Relaxed surfaces of CV3Mn6 (I4/mmm)

Miller indices refer to the conventional cell with roughly a = 2.9 Å, c = 28.0 Å. A slab's termination, or an adsorbate's site, needn't be the most stable one. Unless it was free, the lattice is the bulk crystal's, which may come from another functional.

A (001) slab (2 C, 12 Mn and 6 V atoms, net moment 0.2 μB), relaxed in r2SCAN with the first 13 atoms held:
20
Lattice="3.0191 0 0 0 3.0191 0 0 0 40.786" pbc="T T F"
V 0 0 12.114
Mn 1.51 1.51 13.545
Mn 0 0 15.095
V 1.51 1.51 16.525
Mn 0 0 18.011
Mn 1.51 1.51 19.426
V 0 0 21.359
C 1.51 1.51 21.359
Mn 1.51 1.51 23.293
Mn 0 0 24.708
V 1.51 1.51 26.194
Mn 0 0 27.624
Mn 1.51 1.51 29.174
C 0 0 7.291
V 1.51 1.51 7.483
Mn 0 0 9.214
Mn 1.51 1.51 10.635
V 0 0 30.621
Mn 1.51 1.51 32.082
Mn 0 0 33.62

A (110) slab (10 C, 60 Mn and 30 V atoms), relaxed in r2SCAN:
100
Lattice="4.2697 0 0 0 28.159 0 0 0 23.0994" pbc="T T F"
V 2.135 4.833 7.227
Mn 0 6.253 7.235
Mn 2.135 7.826 7.235
V 0 9.247 7.227
V 0 18.912 7.227
Mn 2.135 20.333 7.235
Mn 0 21.906 7.235
V 2.135 23.326 7.227
C 2.135 0 7.272
Mn 2.135 1.92 7.28
Mn 0 3.344 7.334
Mn 2.135 10.736 7.334
Mn 0 12.16 7.28
C 0 14.079 7.272
Mn 0 15.999 7.28
Mn 2.135 17.423 7.334
Mn 0 24.815 7.334
Mn 2.135 26.239 7.28
V 0 0 7.527
V 2.135 14.079 7.527
Mn 2.135 3.387 9.405
V 0 4.862 9.398
Mn 2.135 6.261 9.357
Mn 0 7.818 9.357
V 2.135 9.218 9.398
Mn 0 10.693 9.405
Mn 0 17.466 9.405
V 2.135 18.941 9.398
Mn 0 20.341 9.357
Mn 2.135 21.898 9.357
V 0 23.297 9.398
Mn 2.135 24.772 9.405
C 0 0 9.46
V 2.135 0 9.477
Mn 0 1.973 9.482
Mn 2.135 12.106 9.482
V 0 14.079 9.477
C 2.135 14.079 9.46
Mn 2.135 16.053 9.482
Mn 0 26.186 9.482
V 0 0 11.55
C 2.135 0 11.55
Mn 2.135 1.949 11.55
Mn 0 3.399 11.55
V 2.135 4.857 11.55
Mn 0 6.284 11.55
Mn 2.135 7.796 11.55
V 0 9.223 11.55
Mn 2.135 10.68 11.55
Mn 0 12.131 11.55
C 0 14.079 11.55
V 2.135 14.079 11.55
Mn 0 16.028 11.55
Mn 2.135 17.479 11.55
V 0 18.936 11.55
Mn 2.135 20.363 11.55
Mn 0 21.875 11.55
V 2.135 23.302 11.55
Mn 0 24.76 11.55
Mn 2.135 26.21 11.55
C 0 0 13.639
V 2.135 0 13.622
Mn 0 1.973 13.618
Mn 2.135 12.106 13.618
V 0 14.079 13.622
C 2.135 14.079 13.639
Mn 2.135 16.053 13.618
Mn 0 26.186 13.618
Mn 2.135 3.387 13.694
V 0 4.862 13.702
Mn 2.135 6.261 13.743
Mn 0 7.818 13.743
V 2.135 9.218 13.702
Mn 0 10.693 13.694
Mn 0 17.466 13.694
V 2.135 18.941 13.702
Mn 0 20.341 13.743
Mn 2.135 21.898 13.743
V 0 23.297 13.702
Mn 2.135 24.772 13.694
V 0 0 15.573
V 2.135 14.079 15.573
C 2.135 0 15.827
Mn 2.135 1.92 15.819
Mn 0 3.344 15.765
Mn 2.135 10.736 15.765
Mn 0 12.16 15.819
C 0 14.079 15.827
Mn 0 15.999 15.819
Mn 2.135 17.423 15.765
Mn 0 24.815 15.765
Mn 2.135 26.239 15.819
V 2.135 4.833 15.872
Mn 0 6.253 15.864
Mn 2.135 7.826 15.864
V 0 9.247 15.872
V 0 18.912 15.872
Mn 2.135 20.333 15.864
Mn 0 21.906 15.864
V 2.135 23.326 15.872
